Relaxed structures from a DFT study of the C11b MoSi2(110) / 7 atomic planes of N-terminated rock-salt TaN(111) / C11b MoSi2(110) junction

They can include metastable forms and reference structures, such as a clean host or a free molecule. Learned potentials proposed many of the starting structures, and made any amorphous part.

The stack (Mo30N28Si60Ta21), relaxed in r2SCAN under constraints:
139
Lattice="7.9539 0 0 -3.977 6.9025 0 0 0 43" pbc="T T F"
Si 1.305 0 6.5
Mo 3.977 0 6.5
Si 6.649 0 6.5
Mo 0 2.301 6.5
Si 2.672 2.301 6.5
Si 5.282 2.301 6.5
Si -1.305 4.602 6.5
Si 1.305 4.602 6.5
Mo 3.977 4.602 6.5
Mo 0 0 8.752
Si 2.672 0 8.752
Si 5.282 0 8.752
Si -1.305 2.301 8.752
Si 1.305 2.301 8.752
Mo 3.977 2.301 8.752
Mo 0 4.602 8.752
Si 2.672 4.602 8.752
Si 5.282 4.602 8.752
Si 6.655 0 10.996
Mo 0.001 2.291 11.001
Si 2.674 2.304 11.003
Si 5.292 2.305 11.002
Si -1.31 4.601 11.007
Si 1.297 4.6 11.015
Mo 3.977 4.617 10.999
Si -2.675 6.901 11.008
Mo 0.001 6.896 10.987
Si 2.674 0.01 13.211
Mo 3.995 2.307 13.213
Si 2.653 4.586 13.245
Si 1.318 6.901 13.202
Mo 0.003 0.023 13.296
Si -1.276 2.312 13.285
Si 1.302 2.306 13.259
Mo -0.01 4.582 13.25
Si 5.275 4.6 13.291
Mo 4.015 0.05 15.336
Si 2.749 2.31 15.435
Mo 3.888 4.559 15.412
Si 1.429 0.054 15.455
Si 5.425 2.252 15.462
Si 1.206 4.583 15.521
Si 2.559 6.736 15.487
Mo -0.024 2.323 15.656
Si -1.503 4.732 15.674
N 1.105 0.849 17.05
N 3.444 3.066 17.136
N 2.994 5.962 17.124
N 0.776 3.914 17.215
N 6.381 2.008 17.284
N -1.962 4.853 17.44
N 0.157 6.717 17.459
Ta 4.511 1.615 18.154
Ta 1.838 2.448 18.432
Ta 4.113 4.698 18.414
Ta 7.605 0.574 18.538
Ta -1.613 6.623 18.549
Ta -0.892 3.493 18.553
Ta 1.392 5.538 18.57
N 5.238 3.177 19.577
N 5.814 0.383 19.735
N 2.507 4.074 19.75
N -0.429 5.255 19.778
N 3.163 1.288 19.873
N 0.25 2.292 19.939
N -3.247 6.095 19.929
Ta 1.373 0.892 21.012
Ta 6.39 1.998 21.078
Ta 3.757 2.959 21.135
Ta -2.084 4.681 21.12
Ta 2.929 5.802 21.145
Ta 0.821 4.069 21.156
Ta 0.32 6.764 21.182
N 7.564 0.595 22.349
N 1.952 2.587 22.286
N -1.514 6.494 22.3
N 4.866 1.467 22.529
N -0.831 3.504 22.499
N 4.189 4.688 22.519
N 1.453 5.566 22.691
Ta 3.054 1.291 23.735
Ta 0.374 2.123 23.729
Ta 5.302 3.211 23.699
Ta -0.375 5.281 23.722
Ta 2.59 4.033 23.838
Ta -3.09 6.324 23.829
Ta 6.171 0.228 24.071
N 6.548 2.024 24.794
N 0.698 3.901 24.816
N -2.035 4.839 25.044
N 0.338 6.741 24.997
N 3.242 5.687 25.119
N 1.62 1 25.236
N 3.714 2.792 25.152
Si 0.238 4.023 26.584
Mo -1.24 6.418 26.616
Si 5.494 4.168 26.743
Si 1.289 1.804 26.815
Si 4.143 2.019 26.781
Mo 2.801 4.191 26.844
Si 3.942 6.437 26.82
Si 1.266 6.503 26.779
Mo 6.659 1.803 26.927
Mo 2.717 1.824 28.965
Mo -1.251 4.165 29.018
Si 1.419 4.151 28.969
Si 4.04 4.163 29.015
Si -2.562 6.443 29
Si 0.019 6.435 28.972
Mo 2.7 6.442 29.048
Si 0.043 1.837 29.052
Si 5.378 1.846 29.062
Si 5.396 4.15 31.247
Si 1.415 1.848 31.254
Si 4.017 1.847 31.266
Mo 6.693 1.852 31.277
Si 0.051 4.149 31.255
Mo 2.717 4.132 31.263
Si 1.402 6.444 31.259
Si 4.02 6.445 31.257
Mo -1.261 6.459 31.261
Si 0.044 1.846 33.51
Mo 2.716 1.846 33.51
Si 5.388 1.846 33.51
Mo -1.261 4.147 33.51
Si 1.411 4.147 33.51
Si 4.021 4.147 33.51
Si -2.566 6.448 33.51
Si 0.044 6.448 33.51
Mo 2.716 6.448 33.51
Si 1.411 1.846 35.762
Si 4.021 1.846 35.762
Mo 6.693 1.846 35.762
Si 0.044 4.147 35.762
Mo 2.716 4.147 35.762
Si 5.388 4.147 35.762
Mo -1.261 6.448 35.762
Si 1.411 6.448 35.762
Si 4.021 6.448 35.762

The stack (Mo30N28Si60Ta21), relaxed in r2SCAN under constraints:
139
Lattice="7.9539 0 0 -3.977 6.9025 0 0 0 43" pbc="T T F"
Si 1.305 0 6.5
Mo 3.977 0 6.5
Si 6.649 0 6.5
Mo 0 2.301 6.5
Si 2.672 2.301 6.5
Si 5.282 2.301 6.5
Si -1.305 4.602 6.5
Si 1.305 4.602 6.5
Mo 3.977 4.602 6.5
Mo 0 0 8.752
Si 2.672 0 8.752
Si 5.282 0 8.752
Si -1.305 2.301 8.752
Si 1.305 2.301 8.752
Mo 3.977 2.301 8.752
Mo 0 4.602 8.752
Si 2.672 4.602 8.752
Si 5.282 4.602 8.752
Mo 3.977 0.002 10.983
Mo 0.004 2.291 10.988
Si 2.661 2.305 10.99
Si 5.276 2.305 11.008
Si -1.303 4.601 11.025
Si 1.306 4.602 11.025
Mo 3.976 4.607 10.991
Si -2.669 6.895 11.014
Si 2.672 6.897 11.005
Si 2.682 0.015 13.242
Si -1.283 2.297 13.196
Mo 3.967 2.307 13.197
Mo 0.001 4.611 13.241
Si 1.318 6.875 13.231
Si 1.319 2.312 13.279
Si 2.662 4.589 13.301
Si 5.275 4.611 13.303
Mo -3.968 6.887 13.26
Si 5.314 2.322 15.262
Mo 4.063 0.063 15.42
Mo -0.105 2.257 15.412
Si 1.411 0.001 15.472
Mo 3.998 4.53 15.524
Si 2.661 6.847 15.54
Si -1.284 4.69 15.637
Si 2.557 2.19 15.714
Si 1.341 4.474 15.752
N 3.346 6.195 17.216
N -1.235 5.071 17.44
N 4.817 0.481 17.483
N 2.191 1.765 17.521
N -0.777 2.453 17.466
N 4.302 3.403 17.458
N 1.435 4.405 17.575
Ta 0.37 0.986 18.035
Ta 3.046 0.053 18.219
Ta 4.85 5.133 18.244
Ta 5.466 2.086 18.652
Ta 2.605 3.202 18.821
Ta -0.176 4.028 18.817
Ta 1.935 6.042 18.753
N 6.818 0.854 19.697
N -2.061 3.838 19.781
N -2.489 6.746 19.806
N 3.741 1.759 19.948
N 0.89 2.607 19.924
N 3.372 4.769 19.928
N 0.142 5.909 19.868
Ta 5.017 0.51 21.146
Ta 1.463 4.492 21.137
Ta 3.66 6.435 21.118
Ta -0.852 2.414 21.185
Ta -1.373 5.285 21.197
Ta 2.026 1.475 21.262
Ta 4.486 3.417 21.3
N 3.228 0.113 22.359
N 2.66 3.183 22.395
N 0.26 1.073 22.512
N -0.152 3.997 22.538
N 4.853 5.22 22.537
N 2.067 6.052 22.636
N 5.535 1.954 22.67
Ta -1.972 3.742 23.737
Ta 3.695 1.761 23.805
Ta 1.058 2.639 23.797
Ta 0.224 5.766 23.809
Ta 3.276 4.624 23.891
Ta -2.407 6.798 23.914
Ta 6.807 0.752 24.156
N -0.721 2.528 24.865
N 1.399 4.433 24.869
N 4.936 0.378 24.994
N 4.369 3.316 25.181
N -1.372 5.336 25.153
N 3.905 6.2 25.201
N 2.273 1.527 25.321
Si 0.923 4.562 26.642
Mo 3.456 0.016 26.667
Si 4.815 2.524 26.819
Si -1.795 4.667 26.834
Si 0.651 0.058 26.886
Si 5.953 0.103 26.926
Si 1.97 2.341 26.891
Mo 3.489 4.706 26.908
Mo -0.613 2.313 26.998
Mo 3.4 2.333 29.03
Si 2.105 4.658 29.041
Si 4.675 0.043 29.062
Mo 7.364 0.05 29.123
Si 2.098 0.051 29.069
Si 0.726 2.348 29.123
Si 6.058 2.362 29.129
Mo -0.57 4.68 29.085
Si 4.723 4.675 29.09
Si 0.729 0.055 31.337
Mo 3.401 0.068 31.332
Si 6.066 0.053 31.334
Mo -0.576 2.364 31.345
Si 2.101 2.359 31.327
Si 4.701 2.358 31.34
Mo 3.401 4.643 31.334
Si -1.872 4.661 31.32
Si 0.735 4.659 31.331
Si 2.097 0.057 33.583
Si 4.707 0.057 33.583
Mo 7.378 0.057 33.583
Si 0.73 2.358 33.583
Mo 3.402 2.358 33.583
Si 6.073 2.358 33.583
Mo -0.575 4.659 33.583
Si 2.097 4.659 33.583
Si 4.707 4.659 33.583
Si 0.73 0.057 35.835
Mo 3.402 0.057 35.835
Si 6.073 0.057 35.835
Mo -0.575 2.358 35.835
Si 2.097 2.358 35.835
Si 4.707 2.358 35.835
Si -1.88 4.659 35.835
Si 0.73 4.659 35.835
Mo 3.402 4.659 35.835

The stack (Mo30N28Si60Ta21), relaxed in r2SCAN under constraints:
139
Lattice="7.9539 0 0 -3.977 6.9025 0 0 0 43" pbc="T T F"
Si 1.305 0 6.5
Mo 3.977 0 6.5
Si 6.649 0 6.5
Mo 0 2.301 6.5
Si 2.672 2.301 6.5
Si 5.282 2.301 6.5
Si -1.305 4.602 6.5
Si 1.305 4.602 6.5
Mo 3.977 4.602 6.5
Mo 0 0 8.752
Si 2.672 0 8.752
Si 5.282 0 8.752
Si -1.305 2.301 8.752
Si 1.305 2.301 8.752
Mo 3.977 2.301 8.752
Mo 0 4.602 8.752
Si 2.672 4.602 8.752
Si 5.282 4.602 8.752
Si 1.301 0 11.004
Si 6.654 0.003 11
Mo -0.001 2.292 11.002
Si 2.676 2.302 11.006
Si 5.293 2.303 11.003
Si -1.313 4.6 11.005
Si 1.296 4.6 11.013
Mo 3.977 4.614 10.999
Mo -0.001 6.898 10.99
Si 2.664 0.002 13.213
Si 5.291 0.002 13.206
Si 1.294 2.317 13.247
Mo 3.99 2.311 13.224
Mo -0.013 4.583 13.247
Si 2.658 4.593 13.239
Mo -0.003 0.023 13.286
Si -1.285 2.311 13.307
Si 5.275 4.602 13.28
Mo 4 0.025 15.337
Si 2.742 2.297 15.411
Mo 3.922 4.564 15.411
Si 1.409 0.112 15.49
Si 1.193 4.597 15.506
Si 2.57 6.744 15.482
Si 5.432 2.229 15.553
Si -1.505 4.768 15.643
Mo 0.003 2.304 15.67
N 3.525 3.037 16.973
N 3.012 5.944 17.108
N 1.098 0.872 17.186
N 0.748 3.903 17.178
N 6.364 2.039 17.308
N -2.011 4.885 17.423
N 0.151 6.776 17.507
Ta 4.519 1.677 18.336
Ta 2.004 2.635 18.439
Ta 4.016 4.539 18.428
Ta -1.619 6.668 18.433
Ta 7.436 0.512 18.551
Ta -0.883 3.591 18.552
Ta 1.403 5.5 18.562
N 0.239 2.229 19.682
N 5.272 3.215 19.744
N 5.685 0.389 19.792
N -0.432 5.29 19.77
N -3.18 6.076 19.803
N 2.988 1.216 19.926
N 2.429 4.194 19.986
Ta 1.11 0.92 21.089
Ta 6.503 1.941 21.14
Ta 3.022 6.034 21.107
Ta 3.604 2.89 21.165
Ta 0.6 3.846 21.153
Ta -2.001 4.746 21.176
Ta 0.199 6.724 21.197
N 4.74 1.547 22.339
N 4.138 4.591 22.301
N 1.819 2.512 22.401
N -1.588 6.615 22.378
N 1.405 5.377 22.456
N 7.584 0.636 22.66
N -0.896 3.371 22.672
Ta -0.438 5.2 23.65
Ta 5.772 0.249 23.713
Ta -3.149 6.035 23.745
Ta 3.067 1.33 23.823
Ta 5.211 3.188 23.766
Ta 2.601 4.075 23.762
Ta 0.395 2.205 24.112
N 0.788 4.001 24.788
N 3.009 5.858 24.937
N 6.451 1.766 24.989
N 1.451 0.71 25.133
N -2.088 4.746 25.112
N 0.124 6.761 25.061
N 3.776 2.934 25.264
Mo 4.852 1.43 26.61
Si 2.267 5.988 26.644
Si -0.613 1.581 26.741
Si -1.714 3.964 26.745
Mo -3.143 6.115 26.676
Si -0.356 6.094 26.736
Si 2.046 1.47 26.766
Si 3.392 3.731 26.811
Mo 0.821 3.754 26.914
Mo 4.811 3.774 28.926
Si 3.506 6.084 28.948
Mo 0.82 1.454 29.001
Si 3.502 1.47 28.976
Si 6.095 1.468 28.958
Si -0.484 3.788 29.038
Si 2.136 3.765 29.042
Si -1.834 6.094 28.981
Mo 0.834 6.106 28.997
Si -0.481 1.473 31.237
Si 2.132 1.474 31.234
Mo 4.807 1.495 31.227
Si -1.847 3.779 31.247
Mo 0.829 3.78 31.24
Si 3.51 3.781 31.239
Mo -3.148 6.064 31.227
Si -0.468 6.083 31.23
Si 2.139 6.082 31.237
Mo 0.831 1.478 33.485
Si 3.503 1.478 33.485
Si 6.113 1.478 33.485
Si -0.474 3.779 33.485
Si 2.136 3.779 33.485
Mo 4.808 3.779 33.485
Si -1.841 6.08 33.485
Mo 0.831 6.08 33.485
Si 3.503 6.08 33.485
Si -0.474 1.478 35.736
Si 2.136 1.478 35.736
Mo 4.808 1.478 35.736
Si -1.841 3.779 35.736
Mo 0.831 3.779 35.736
Si 3.503 3.779 35.736
Mo -3.146 6.08 35.736
Si -0.474 6.08 35.736
Si 2.136 6.08 35.736

The stack (Mo30N28Si60Ta21), relaxed in r2SCAN under constraints:
139
Lattice="7.9539 0 0 -3.977 6.9025 0 0 0 43" pbc="T T F"
Si 1.656 0.309 6.5
Mo 4.328 0.309 6.5
Si 7 0.309 6.5
Mo 0.351 2.61 6.5
Si 3.023 2.61 6.5
Si 5.633 2.61 6.5
Si -0.954 4.91 6.5
Si 1.656 4.91 6.5
Mo 4.328 4.91 6.5
Mo 0.351 0.309 8.752
Si 3.023 0.309 8.752
Si 5.633 0.309 8.752
Si -0.954 2.61 8.752
Si 1.656 2.61 8.752
Mo 4.328 2.61 8.752
Si -2.321 4.91 8.752
Mo 0.351 4.91 8.752
Si 3.023 4.91 8.752
Si 1.658 0.302 11.017
Mo 4.328 0.313 10.983
Si 7.001 0.304 11.008
Mo 0.354 2.598 10.987
Si 3.012 2.613 10.99
Si 5.626 2.613 11.008
Si -0.953 4.91 11.026
Si 1.657 4.911 11.025
Mo 4.327 4.917 10.991
Si 3.029 0.321 13.246
Si 5.647 0.281 13.228
Si -0.93 2.61 13.195
Mo 4.313 2.616 13.197
Mo 0.35 4.921 13.231
Mo 0.359 0.295 13.269
Si 1.666 2.622 13.279
Si -2.329 4.92 13.309
Si 3.01 4.9 13.302
Si 5.67 2.635 15.251
Mo 4.419 0.369 15.411
Mo 0.245 2.577 15.415
Si 1.769 0.312 15.505
Mo 4.341 4.827 15.53
Si 6.986 0.268 15.555
Si 2.914 2.521 15.682
Si -0.925 5.008 15.656
Si 1.68 4.792 15.763
N 3.68 6.516 17.224
N 5.192 0.795 17.486
N 2.534 2.111 17.477
N -0.495 2.76 17.492
N 4.645 3.694 17.479
N -0.903 5.369 17.47
N 1.772 4.718 17.591
Ta 0.737 1.334 18.013
Ta 3.397 0.385 18.149
Ta -2.785 5.456 18.211
Ta 5.788 2.416 18.638
Ta 0.164 4.352 18.84
Ta 2.276 6.32 18.788
Ta 2.926 3.475 18.865
N 1.775 0.142 19.604
N 7.011 1.133 19.784
N 0.475 6.204 19.841
N 4.048 2.004 19.875
N 1.196 2.878 19.878
N -1.687 4.085 19.927
N 3.748 5.139 19.861
Ta 1.794 4.76 21.124
Ta 5.201 0.777 21.205
Ta 2.307 1.652 21.222
Ta -0.426 2.669 21.219
Ta -1.104 5.788 21.192
Ta -3.836 6.805 21.188
Ta 4.63 3.697 21.286
N 2.676 3.318 22.549
N 0.158 4.372 22.484
N -2.726 5.58 22.532
N 2.376 6.453 22.535
N 3.391 0.422 22.627
N 5.949 2.253 22.57
N 0.673 1.412 22.807
Ta 3.499 4.982 23.546
Ta 4.149 2.137 23.623
Ta -1.693 4.106 23.57
Ta 0.636 6.041 23.772
Ta 1.256 3.001 24.2
Ta 7.005 1.17 24.262
Ta 1.71 0.221 24.398
N 4.652 3.739 24.82
N 5.21 0.759 24.925
N -0.627 3.088 24.941
N 1.78 4.763 24.932
N -1.034 5.697 24.919
N 3.89 6.346 24.933
N 2.745 1.941 25.187
Si 4.744 3.665 26.647
Si 3.511 5.937 26.728
Si -0.604 3.449 26.754
Si 0.678 1.243 26.906
Si 3.415 1.287 26.855
Mo 2.083 3.63 26.881
Mo 5.982 1.185 26.999
Mo -1.775 5.88 26.995
Si 0.755 5.822 27.159
Mo 2.089 1.26 29.141
Si 0.8 3.537 29.101
Si 3.415 3.557 29.109
Si -3.195 5.835 29.131
Si -0.581 1.234 29.164
Si 4.755 1.274 29.183
Mo -1.879 3.536 29.179
Si -0.599 5.847 29.215
Mo 2.112 5.841 29.214
Mo 6.074 1.242 31.428
Si 0.79 1.253 31.394
Si 3.401 1.251 31.402
Si -0.575 3.546 31.384
Mo 2.098 3.54 31.419
Si 4.769 3.546 31.386
Si 0.799 5.843 31.403
Si 3.413 5.844 31.42
Mo -1.883 5.859 31.424
Si -0.574 1.246 33.659
Mo 2.098 1.246 33.659
Si 4.77 1.246 33.659
Mo -1.879 3.546 33.659
Si 0.793 3.546 33.659
Si 3.403 3.546 33.659
Si -3.184 5.847 33.659
Si -0.574 5.847 33.659
Mo 2.098 5.847 33.659
Si 0.793 1.246 35.911
Si 3.403 1.246 35.911
Mo 6.075 1.246 35.911
Si -0.574 3.546 35.911
Mo 2.098 3.546 35.911
Si 4.77 3.546 35.911
Mo -1.879 5.847 35.911
Si 0.793 5.847 35.911
Si 3.403 5.847 35.911

The stack (Mo30N28Si60Ta21), relaxed in r2SCAN under constraints:
139
Lattice="7.9539 0 0 -3.977 6.9025 0 0 0 43" pbc="T T F"
Si 1.305 0 6.5
Mo 3.977 0 6.5
Si 6.649 0 6.5
Mo 0 2.301 6.5
Si 2.672 2.301 6.5
Si 5.282 2.301 6.5
Si -1.305 4.602 6.5
Si 1.305 4.602 6.5
Mo 3.977 4.602 6.5
Mo 0 0 8.752
Si 2.672 0 8.752
Si 5.282 0 8.752
Si -1.305 2.301 8.752
Si 1.305 2.301 8.752
Mo 3.977 2.301 8.752
Mo 0 4.602 8.752
Si 2.672 4.602 8.752
Si 5.282 4.602 8.752
Si 1.303 0.005 11.008
Si 6.646 0.007 11.017
Mo 0 2.294 10.991
Si 2.671 2.3 11.025
Si 5.281 2.3 11.026
Si -1.299 4.597 11.007
Si 1.315 4.598 10.99
Mo 3.973 4.613 10.987
Mo -0.001 6.898 10.982
Si 2.657 0.028 13.227
Mo 3.978 2.289 13.231
Mo 0.014 4.594 13.196
Si 5.257 4.6 13.195
Si 1.298 6.89 13.246
Mo 7.945 0.014 13.269
Si -1.298 2.29 13.309
Si 1.317 2.311 13.301
Si 2.661 4.589 13.279
Si -1.344 4.576 15.25
Mo 4.083 4.634 15.414
Mo -0.092 6.841 15.41
Mo -0.014 2.384 15.53
Si 2.557 6.898 15.505
Si 1.317 0.04 15.555
Si 5.252 2.202 15.656
Si 1.413 4.69 15.683
Si 2.647 2.418 15.763
N 0.647 0.693 17.224
N 5.231 1.842 17.469
N -0.317 3.517 17.479
N 4.824 4.451 17.491
N 1.792 5.1 17.477
N -0.865 6.415 17.485
N 2.555 2.491 17.591
Ta 3.59 5.875 18.012
Ta 0.93 6.826 18.148
Ta -0.841 1.754 18.211
Ta -1.462 4.793 18.638
Ta 2.051 0.889 18.788
Ta 4.163 2.858 18.84
Ta 1.401 3.735 18.865
N 6.53 0.164 19.603
N 3.852 1.006 19.84
N -2.683 6.077 19.784
N 0.578 2.07 19.861
N 6.014 3.125 19.927
N 3.131 4.333 19.877
N 0.278 5.205 19.877
Ta 2.533 2.45 21.124
Ta 0.209 0.405 21.189
Ta 5.431 1.421 21.192
Ta 4.752 4.541 21.218
Ta 2.02 5.558 21.222
Ta -0.874 6.433 21.205
Ta -0.304 3.511 21.287
N 1.951 0.757 22.534
N -0.902 1.628 22.535
N 4.169 2.837 22.484
N 1.651 3.892 22.549
N -1.623 4.957 22.57
N 0.935 6.787 22.626
N 3.654 5.797 22.807
Ta 0.828 2.227 23.546
Ta 6.02 3.104 23.57
Ta 0.178 5.073 23.623
Ta 3.691 1.169 23.773
Ta 3.07 4.209 24.199
Ta -2.678 6.039 24.262
Ta 6.594 0.087 24.398
N -0.326 3.471 24.819
N 0.437 0.863 24.933
N 5.359 1.511 24.92
N 2.546 2.446 24.931
N 4.952 4.121 24.941
N -0.883 6.45 24.925
N 1.582 5.269 25.187
Si -0.418 3.544 26.647
Si 0.816 1.273 26.727
Si 4.931 3.76 26.754
Mo 2.243 3.578 26.881
Si 0.912 5.922 26.855
Si 3.649 5.967 26.906
Mo 6.1 1.328 26.996
Mo -1.656 6.024 27
Si 3.573 1.387 27.161
Si -0.431 1.374 29.132
Si 0.912 3.651 29.109
Si 3.527 3.672 29.101
Mo 2.238 5.949 29.141
Mo 2.215 1.368 29.214
Si 4.926 1.362 29.216
Mo -1.748 3.673 29.179
Si -0.428 5.935 29.183
Si -3.046 5.975 29.164
Si 0.914 1.366 31.42
Si 3.528 1.366 31.403
Mo 6.21 1.35 31.424
Si -0.441 3.664 31.385
Mo 2.229 3.669 31.419
Si 4.903 3.663 31.384
Mo -1.747 5.968 31.428
Si 0.927 5.959 31.402
Si 3.537 5.956 31.393
Si -0.442 1.362 33.659
Mo 2.23 1.362 33.659
Si 4.902 1.362 33.659
Mo -1.747 3.663 33.659
Si 0.925 3.663 33.659
Si 3.535 3.663 33.659
Si -3.052 5.964 33.659
Si -0.442 5.964 33.659
Mo 2.23 5.964 33.659
Si 0.925 1.362 35.91
Si 3.535 1.362 35.91
Mo 6.207 1.362 35.91
Si -0.442 3.663 35.91
Mo 2.23 3.663 35.91
Si 4.902 3.663 35.91
Mo -1.747 5.964 35.91
Si 0.925 5.964 35.91
Si 3.535 5.964 35.91

The stack (Mo29N28Si58Ta21), relaxed in r2SCAN under constraints:
136
Lattice="7.9539 0 0 -3.977 6.9025 0 0 0 43" pbc="T T F"
Si 1.305 0 6.5
Mo 3.977 0 6.5
Si 6.649 0 6.5
Mo 0 2.301 6.5
Si 2.672 2.301 6.5
Si 5.282 2.301 6.5
Si -1.305 4.602 6.5
Si 1.305 4.602 6.5
Mo 3.977 4.602 6.5
Mo 0 0 8.752
Si 2.672 0 8.752
Si 5.282 0 8.752
Si -1.305 2.301 8.752
Si 1.305 2.301 8.752
Mo 3.977 2.301 8.752
Mo 0 4.602 8.752
Si 2.672 4.602 8.752
Si 5.282 4.602 8.752
Mo 3.977 0.015 10.999
Mo 0.002 2.295 10.988
Si 2.678 2.301 10.998
Si 5.278 2.299 11.008
Si -1.301 4.603 11.002
Si 1.316 4.605 11.001
Mo 3.978 4.59 11.001
Si -2.68 6.901 11.013
Si 2.667 6.902 11.005
Si -1.305 2.308 13.213
Si 1.318 2.301 13.206
Mo 0.018 4.607 13.213
Si -1.32 6.887 13.24
Mo 3.968 6.883 13.246
Mo 3.979 2.323 13.301
Si 2.699 4.614 13.29
Si 5.278 4.61 13.252
Si 1.299 6.898 13.287
Mo 0.033 2.343 15.34
Si -1.23 4.606 15.42
Mo -0.079 6.854 15.413
Si 2.56 2.121 15.499
Si 5.401 2.367 15.468
Si 1.451 4.536 15.485
Si -2.767 6.89 15.507
Si 6.455 0.125 15.656
Mo 3.967 4.639 15.65
N 2.998 1.355 17.137
N 5.081 3.167 17.072
N -0.524 5.376 17.07
N -3.198 6.215 17.204
N 2.423 4.289 17.287
N 5.974 0.235 17.438
N 0.143 2.109 17.471
Ta 0.527 3.908 18.208
Ta 4.091 0.038 18.416
Ta -2.047 4.76 18.41
Ta 6.325 2.019 18.533
Ta 3.107 5.785 18.49
Ta 1.395 0.923 18.574
Ta 3.64 2.833 18.564
N 1.768 2.702 19.644
N 1.336 5.47 19.657
N 7.523 0.616 19.786
N -1.453 6.379 19.813
N 4.756 1.405 19.921
N -0.9 3.517 19.917
N 4.218 4.619 19.856
Ta 5.187 3.172 21.029
Ta 2.922 1.295 21.086
Ta 2.453 4.092 21.115
Ta -0.214 5.187 21.144
Ta 5.904 0.101 21.181
Ta 0.305 2.141 21.162
Ta -3.141 6.327 21.163
N 6.464 1.946 22.346
N -2.02 4.791 22.276
N 3.138 5.66 22.409
N 0.064 6.871 22.36
N 0.843 3.743 22.542
N 1.547 0.974 22.636
N 3.613 2.815 22.561
Ta -0.291 0.526 23.5
Ta 4.863 1.39 23.677
Ta 1.302 5.55 23.668
Ta -0.883 3.642 23.806
Ta 4.394 4.53 23.791
Ta -1.425 6.316 23.926
Ta 2.045 2.524 24.182
N 2.594 4.343 24.72
N 5.339 3.084 24.812
N 6.06 0.228 24.931
N 0.194 2.072 24.867
N 3.25 1.121 25.043
N -3.341 6.196 25.037
N -0.226 5.107 25.186
Si 3.2 6.477 26.222
Mo 6.366 2.004 26.392
Si 3.595 1.942 26.613
Si 0.864 2.147 26.668
Mo 2.316 4.066 26.683
Si -0.356 4.303 26.737
Si 5.032 1.814 28.642
Si 3.721 4.099 28.702
Si -2.93 6.386 28.741
Mo 2.383 6.471 28.738
Si -0.357 1.814 28.767
Mo 2.301 1.751 28.761
Si 1.026 4.203 28.824
Si -0.354 6.435 28.756
Mo -1.619 4.137 28.85
Si 3.645 6.416 30.947
Si 1.021 1.805 31.007
Si 3.656 1.807 30.972
Mo 6.311 1.824 31.018
Si -0.334 4.125 31.003
Mo 2.348 4.106 31.006
Si 4.989 4.122 31.015
Mo -1.635 6.419 31.027
Si 1.04 6.422 30.972
Si -0.337 1.813 33.249
Mo 2.335 1.813 33.249
Si 5.007 1.813 33.249
Mo -1.642 4.114 33.249
Si 1.03 4.114 33.249
Si 3.64 4.114 33.249
Si -2.947 6.415 33.249
Si -0.337 6.415 33.249
Mo 2.335 6.415 33.249
Si 1.03 1.813 35.501
Si 3.64 1.813 35.501
Mo 6.312 1.813 35.501
Si -0.337 4.114 35.501
Mo 2.335 4.114 35.501
Si 5.007 4.114 35.501
Mo -1.642 6.415 35.501
Si 1.03 6.415 35.501
Si 3.64 6.415 35.501

One of the parted halves (Mo15N28Si30Ta21), relaxed in r2SCAN with the first 18 atoms held:
94
Lattice="7.9539 0 0 -3.977 6.9025 0 0 0 43" pbc="T T F"
Si 1.305 0 6.5
Mo 3.977 0 6.5
Si 6.649 0 6.5
Mo 0 2.301 6.5
Si 2.672 2.301 6.5
Si 5.282 2.301 6.5
Si -1.305 4.602 6.5
Si 1.305 4.602 6.5
Mo 3.977 4.602 6.5
Mo 0 0 8.752
Si 2.672 0 8.752
Si 5.282 0 8.752
Si -1.305 2.301 8.752
Si 1.305 2.301 8.752
Mo 3.977 2.301 8.752
Mo 0 4.602 8.752
Si 2.672 4.602 8.752
Si 5.282 4.602 8.752
Si 1.303 0.005 11.008
Si 6.646 0.007 11.017
Mo 0.001 2.295 10.99
Si 2.671 2.3 11.026
Si 5.281 2.301 11.027
Si -1.299 4.598 11.008
Si 1.316 4.598 10.991
Mo 3.973 4.612 10.987
Mo 0 6.9 10.981
Si 2.657 0.028 13.225
Mo 3.979 2.289 13.235
Mo 0.013 4.597 13.194
Si 5.26 4.601 13.194
Si 1.299 6.888 13.248
Mo 7.945 0.013 13.266
Si -1.294 2.292 13.307
Si 1.317 2.316 13.305
Si 2.659 4.591 13.282
Si -1.339 4.576 15.254
Mo 4.085 4.636 15.411
Mo -0.093 6.838 15.411
Si 1.315 0.048 15.545
Si 6.533 0.004 15.505
Mo -0.011 2.382 15.529
Si 5.264 2.217 15.64
Si 1.418 4.699 15.714
Si 2.644 2.414 15.759
N 0.646 0.728 17.224
N 5.25 1.859 17.449
N -0.291 3.517 17.471
N 4.817 4.435 17.497
N 1.813 5.11 17.513
N -0.848 6.409 17.495
N 2.567 2.498 17.585
Ta 3.641 5.913 17.95
Ta 0.956 6.853 18.115
Ta -0.84 1.792 18.262
Ta -1.437 4.803 18.676
Ta 2.06 0.877 18.784
Ta 4.161 2.858 18.824
Ta 1.408 3.725 18.867
N 6.533 0.099 19.578
N -2.755 6.05 19.732
N 3.894 0.999 19.801
N 0.617 2.089 19.926
N 6.037 3.076 19.868
N 3.129 4.254 19.966
N 0.231 5.138 19.975
Ta 0.18 0.387 21.146
Ta 5.461 1.413 21.183
Ta 2.555 2.376 21.154
Ta 4.801 4.5 21.225
Ta 1.991 5.549 21.174
Ta -0.921 6.529 21.169
Ta -0.39 3.449 21.364
N 4.166 2.751 22.526
N 1.456 3.724 22.535
N -1.492 4.941 22.496
N 1.949 0.84 22.607
N -0.826 1.662 22.617
N 3.618 5.72 22.647
N 0.786 6.785 22.598
Ta 5.968 3.16 23.638
Ta 0.177 5.009 23.786
Ta 0.784 2.102 24.035
Ta -2.562 5.986 23.975
Ta 6.493 0.18 24.105
Ta 3.674 1.13 24.098
Ta 3.052 4.117 24.054
N 5.374 1.517 24.896
N 2.502 2.444 24.948
N -0.305 3.432 24.87
N 4.77 4.379 24.877
N 1.908 5.416 24.903
N -0.875 6.404 24.916
N 0.271 0.446 24.959
